Relaxed structures: amorphous Fe71B21Hf8

A learned potential made each cell by melting and quenching, and DFT then relaxed it at 0 K.

A cell of the glass, with its volume free (B20Fe69Hf8), relaxed in r2SCAN:
97
Lattice="10.2941 0 0 0 10.2941 0 0 0 10.2941" pbc="T T T"
Hf 4.416 4.494 0.018
Hf 4.077 7.732 0.214
B 2.617 2.726 0.338
Fe 5.426 10.192 0.511
Fe 9.424 1.305 0.647
B 6.496 1.687 0.846
Fe 1.379 6.767 1.025
Hf 8.935 7.118 0.997
Fe 4.401 2.011 1.192
Fe 1.902 9.047 1.203
Fe 1.472 1.082 1.341
Fe 9.665 4.001 1.305
Fe 1.749 4.489 1.281
Fe 7.605 10.109 1.323
B 3.19 5.893 1.518
Fe 9.997 9.449 1.549
Fe 7.325 5.092 1.708
Fe 6.279 8.142 1.894
Fe 8.042 2.466 2.15
Fe 5.138 6.024 2.174
Fe 5.655 3.532 2.497
Fe 2.492 2.607 2.592
Hf 3.926 10.037 2.624
B 0.809 7.951 2.691
B 8.175 8.715 2.657
Fe 2.862 7.377 2.898
Fe 6.238 1.234 3.007
B 0.849 3.979 3.045
Fe 0.135 2.053 3.094
Fe 8.876 0.342 3.319
Fe 0.511 5.971 3.299
B 4.313 2.156 3.495
Fe 7.721 6.841 3.52
Fe 8.978 4.35 3.572
Fe 1.328 9.823 3.622
Hf 3.344 4.705 3.738
B 7.209 3.251 3.87
Fe 4.945 7.557 3.925
Fe 9.57 8.36 4.065
Fe 6.845 9.32 4.199
Fe 6.334 5.161 4.348
Fe 2.512 1.465 4.711
Fe 1.566 7.678 4.923
Fe 4.935 0.752 5.034
Fe 3.477 9.134 4.991
Fe 7.828 1.557 5.09
Fe 5.538 3.021 5.096
Fe 0.789 3.509 5.09
B 6.448 7.177 5.125
B 8.746 9.878 5.261
Fe 0.147 0.869 5.368
Fe 7.978 3.875 5.749
Hf 9.529 6.027 5.675
B 1.774 9.87 5.834
Fe 4.414 6.142 5.865
Fe 2.026 5.6 6.006
Fe 3.331 3.359 6.136
Fe 7.844 8.292 6.205
Fe 5.383 8.503 6.346
Fe 0.024 8.772 6.499
B 1.608 2.123 6.74
Fe 6.872 6.042 6.737
Fe 6.32 0.417 6.85
Fe 3.504 0.65 6.977
B 5.01 2.177 7
Fe 9.751 2.452 7.088
Fe 8.708 0.229 7.196
Hf 2.819 8.259 7.427
Fe 7.206 2.534 7.528
B 3.51 4.967 7.502
Fe 1.199 4.1 7.642
Fe 5.493 4.175 7.661
Fe 0.628 6.684 7.697
Fe 0.991 0.273 7.778
Fe 8.394 4.794 8.022
B 6.561 7.66 7.986
B 7.379 9.213 8.077
Fe 4.78 6.574 8.217
Fe 8.683 7.292 8.346
Fe 3.27 2.814 8.401
Fe 5.172 9.408 8.528
B 9.625 1.075 8.845
Fe 2.494 5.936 9.026
Fe 5.324 1.798 9.083
Fe 7.434 0.774 9.333
Fe 0.998 2.236 9.343
Fe 9.083 3.052 9.393
Fe 0.928 8.277 9.409
Fe 9.129 9.406 9.44
B 1.962 4.011 9.629
Fe 0.171 5.34 9.625
Fe 6.682 6.009 9.579
Hf 3.033 0.345 9.671
Fe 6.851 8.391 9.913
B 0.6 0.092 9.972
Fe 6.892 3.461 10.078
B 8.443 4.954 10.153

A cell of the glass, with its volume free (B22Fe73Hf8), relaxed in r2SCAN:
103
Lattice="10.4393 0 0 0 10.4393 0 0 0 10.4393" pbc="T T T"
Fe 1.012 5.718 0.016
Fe 2.974 3.76 0.099
Fe 2.517 7.816 0.142
Fe 0.606 3.19 0.282
Fe 5.169 5.327 0.434
Fe 9.208 6.761 0.365
Hf 4.861 1.244 0.628
B 0.372 8.485 0.623
B 7.756 9.805 0.649
Hf 10.257 0.562 0.73
Fe 8.658 2.995 0.703
Fe 6.916 7.622 0.725
Fe 2.434 10.114 0.899
B 4.494 7.138 1.039
Fe 4.857 9.051 1.234
Fe 6.318 3.324 1.306
Fe 2.369 1.983 1.513
Fe 3.048 5.821 1.503
Fe 7.366 5.388 1.829
Fe 9.698 4.836 1.887
Fe 9.016 8.769 1.891
Fe 7.582 0.968 2.008
B 6.805 9.316 2.086
Fe 0.764 6.843 2.205
Fe 1.563 4.234 2.281
Fe 4.206 3.807 2.388
B 8.987 6.689 2.535
Fe 0.139 2.477 2.59
Fe 1.025 9.125 2.557
B 5.613 0.018 2.725
B 1.399 0.682 2.756
Fe 3.212 7.93 2.761
Fe 5.253 6.192 2.913
Fe 3.477 0.006 3.041
Fe 8.172 3.052 3.083
B 6.343 4.138 3.335
Fe 7.216 7.576 3.344
Fe 9.706 0.37 3.382
Fe 5.747 1.934 3.677
Fe 2.651 5.495 3.869
Fe 7.469 9.999 3.929
B 9.797 4.016 3.958
Fe 8.121 5.423 4.097
Fe 5.327 8.893 4.117
Hf 2.737 2.339 4.193
Fe 0.191 5.801 4.264
Hf 9.621 8.163 4.393
B 8.098 1.508 4.495
B 1.029 3.98 4.627
Fe 1.378 10.094 4.697
Fe 4.772 4.496 4.799
B 3.236 9.027 4.759
Fe 10.25 2.197 4.95
Fe 3.882 7.09 4.992
Fe 7.153 3.398 5.275
Fe 1.642 7.686 5.335
Fe 4.164 0.278 5.381
Fe 6.137 6.54 5.419
Fe 9.153 0.018 5.683
Fe 6.546 0.76 5.816
Fe 7.512 8.562 5.854
Fe 4.771 2.511 6.224
Fe 1.967 5.339 6.182
Fe 9.944 4.318 6.298
B 0.048 6.433 6.318
Fe 1.772 3.007 6.44
B 3.008 1.284 6.648
Fe 8.665 2.051 6.649
Fe 8.183 6.145 6.632
Fe 0.941 0.716 6.774
Fe 5.968 4.537 7.003
Hf 5.221 8.792 7.03
Fe 2.636 9.506 7.042
Fe 4.023 6.364 7.141
B 8.006 4.053 7.168
Hf 10.07 8.636 7.301
B 0.137 2.503 7.479
Fe 3.529 3.995 7.688
B 6.091 6.484 7.675
Fe 7.629 10.2 7.735
Fe 6.78 2.441 7.907
Fe 4.845 0.883 8.004
Fe 1.545 6.984 7.985
Fe 9.819 5.97 8.408
Fe 7.554 7.775 8.428
Fe 9.787 0.773 8.505
Fe 1.1 4.198 8.528
B 3.282 7.893 8.473
B 5.058 5.347 8.667
Fe 9.151 3.231 8.756
Hf 2.262 1.595 9.022
Fe 1.258 9.479 9.228
Fe 3.147 5.807 9.336
Fe 5.07 3.343 9.371
Hf 7.352 5.204 9.414
Fe 5.093 7.374 9.441
Fe 3.814 9.665 9.377
B 0.308 7.609 9.543
Fe 6.248 9.574 9.624
Fe 9.067 9.029 9.738
Fe 7.768 0.989 9.86
B 7.037 2.825 9.867
B 9.672 4.666 10.16

A cell of the glass, with its volume free (B20Fe69Hf8), relaxed in r2SCAN:
97
Lattice="10.2733 0 0 0 10.2733 0 0 0 10.2733" pbc="T T T"
Fe 4.244 9.624 0.114
Fe 7.993 2.259 0.16
Fe 0.219 9.397 0.363
Fe 2.536 4.011 0.519
B 9.626 1.033 0.564
Fe 1.18 1.966 0.719
Fe 5.405 3.667 0.682
Fe 8.456 7.965 0.674
B 2.333 8.892 0.744
Hf 6.415 6.271 0.951
Fe 1.718 6.257 1.209
B 0.076 7.494 1.427
Fe 3.894 7.607 1.524
B 4.713 0.839 1.62
Fe 9.292 5.8 1.71
Fe 2.656 0.354 1.797
Fe 7.744 4.043 1.818
Fe 8.288 0.047 1.864
Fe 6.022 9.266 1.913
Fe 6.556 1.834 2.119
Fe 9.496 2.494 2.185
Fe 3.505 2.647 2.158
Fe 3.837 5.19 2.309
B 9.671 8.781 2.374
Fe 1.132 4.302 2.559
Fe 1.511 8.538 2.556
Fe 0.35 0.412 2.821
B 1.549 2.189 2.769
Fe 7.809 7.915 3.014
Fe 5.623 3.919 3.246
Fe 5.369 7.028 3.333
B 9.387 4.462 3.423
Fe 10.204 6.83 3.613
B 8.92 1.201 3.725
Fe 4.715 1.384 3.725
Fe 7.478 5.659 3.766
Hf 3.944 9.17 3.812
Fe 2.581 6.584 3.863
Fe 7.763 2.94 4.078
Fe 2.304 0.933 4.249
Hf 6.918 0.123 4.262
Fe 0.225 2.643 4.403
Hf 2.999 3.549 4.536
Fe 9.322 9.381 4.464
Fe 1.425 8.691 4.861
Fe 0.755 4.969 4.959
Fe 4.826 5.511 4.98
B 6.563 4.307 5.131
Fe 6.59 7.972 5.183
B 0.654 0.335 5.306
Fe 8.836 4.637 5.498
B 0.959 6.911 5.565
B 3.735 1.481 5.796
Fe 5.658 2.388 5.757
Fe 8.899 7.207 5.844
Fe 4.234 7.68 5.956
Hf 8.934 1.483 6.176
Fe 2.687 5.722 6.23
Fe 2.771 9.942 6.345
Fe 5.281 10.132 6.26
Fe 6.807 5.953 6.475
Fe 1.58 1.782 6.574
B 5.512 4.357 6.629
B 1.716 4 6.739
Fe 7.41 3.525 6.818
Fe 7.662 9.489 6.902
Fe 3.732 3.508 7.131
Fe 10.109 3.539 7.338
Fe 0.254 5.959 7.295
Fe 2.082 7.684 7.334
Hf 10.265 9.188 7.289
Fe 6.172 7.847 7.692
Fe 4.347 1.245 7.947
Fe 4.529 5.964 7.883
Fe 7.004 1.465 8.008
Fe 4.139 8.858 8.104
Fe 8.37 5.247 8.152
B 5.946 9.999 8.299
Fe 8.402 7.58 8.504
B 8.325 3.173 8.633
Fe 5.917 3.695 8.624
Fe 2.135 5.277 8.645
Fe 1.973 2.83 8.705
Fe 10.007 1.558 8.817
Hf 2.105 0.134 9.04
B 3.835 3.911 9.163
Fe 8.381 10.14 9.386
Fe 0.19 6.963 9.589
B 4.815 7.481 9.606
Fe 2.702 7.573 9.556
Fe 6.444 8.725 9.889
B 7.604 4.375 9.966
B 8.503 6.003 10.044
Fe 6.01 0.986 10.145
Hf 10.153 4.18 10.052
Fe 3.783 1.944 10.185
Fe 4.078 5.657 10.239

A cell of the glass, with its volume free (B22Fe73Hf8), relaxed in r2SCAN:
103
Lattice="10.4684 0 0 0 10.4684 0 0 0 10.4684" pbc="T T T"
Fe 3.534 8.359 0.086
B 7.428 4.992 0.218
Fe 0.372 6.229 0.312
Fe 5.772 9.11 0.307
Fe 3.133 5.62 0.437
B 1.007 8.532 0.548
B 5.517 2.597 0.607
Fe 8.076 9.748 0.651
B 7.218 7.844 0.804
Fe 10.36 10.43 1.072
Hf 8.045 2.08 1.177
Fe 9.211 4.532 1.32
Fe 1.546 1.744 1.438
Fe 3.622 3.263 1.541
Fe 1.111 4.133 1.456
Fe 5.823 4.447 1.451
Fe 9.476 8.06 1.593
B 6.482 0.137 1.804
Fe 2.206 9.798 1.752
Fe 1.912 7.252 1.907
Fe 7.481 6.293 2.013
B 3.368 1.24 2.208
Hf 4.779 7.043 2.193
Fe 4.542 9.843 2.263
Fe 5.273 1.966 2.587
Fe 10.313 6.037 2.767
Fe 6.868 8.661 2.75
Fe 2.679 5.197 2.919
Fe 9.856 2.654 2.95
Fe 8.523 10.357 3.068
Fe 0.314 0.53 3.389
B 2.875 8.272 3.519
Fe 2.758 2.789 3.667
Fe 4.994 4.582 3.701
Fe 0.739 8.686 3.654
Hf 7.9 4.712 3.826
Fe 6.088 0.3 4.036
Fe 7.343 2.26 3.984
Fe 8.825 7.535 4
Fe 0.713 4.189 4.111
Hf 2.939 0.249 4.298
Fe 4.819 8.745 4.448
Fe 6.395 6.834 4.535
Fe 1.47 6.59 4.551
Fe 3.868 6.631 4.742
B 9.94 5.801 4.799
B 9.604 9.642 4.785
Fe 5.15 2.589 5.125
Fe 0.8 1.881 5.238
B 0.732 10.101 5.324
Fe 8.828 1.156 5.387
Fe 2.912 4.503 5.364
Fe 9.361 3.572 5.565
Fe 2.524 8.599 5.734
Hf 7.353 9.181 5.664
B 6.665 1.315 5.875
Fe 4.872 0.086 6.218
Fe 5.692 5.148 6.21
Fe 8.39 6.002 6.15
Fe 3.204 2.033 6.284
Hf 10.274 7.87 6.307
Fe 0.492 5.171 6.478
B 3.912 5.916 6.625
B 6.806 6.969 6.689
Fe 4.97 7.764 6.837
Fe 7.257 3.27 6.874
Fe 1.886 0.183 7.016
Fe 2.161 6.7 7.122
Fe 1.267 3.048 7.193
Fe 9.92 10.29 7.182
B 8.955 4.551 7.427
Fe 3.536 4.095 7.54
Fe 7.508 0.69 7.613
Fe 9.449 2.311 7.608
B 3.741 0.613 7.921
Fe 5.274 2.096 7.851
B 1.308 8.851 7.913
B 5.509 4.286 8.133
Fe 3.33 8.998 8.214
B 0.597 1.243 8.337
B 10.446 4.136 8.26
Fe 7.206 5.559 8.298
Fe 9.906 6.217 8.426
Fe 5.479 9.966 8.4
Hf 7.569 8.387 8.646
Fe 4.049 6.274 8.7
Fe 2.512 2.037 8.805
B 7.916 2.212 9.015
Fe 1.68 4.792 9.145
B 5.072 8.042 9.071
Fe 9.188 0.567 9.402
Fe 8.836 4.057 9.443
Fe 1.768 7.404 9.353
Fe 10.141 8.591 9.409
Fe 1.457 10.243 9.616
Fe 6.536 3.509 9.663
Fe 4.2 3.745 9.764
Fe 6.621 0.878 9.965
Fe 0.274 2.599 9.962
Fe 5.879 6.427 10.255
Fe 8.567 6.606 10.306
Hf 4.006 0.788 10.432
B 2.286 3.258 10.461
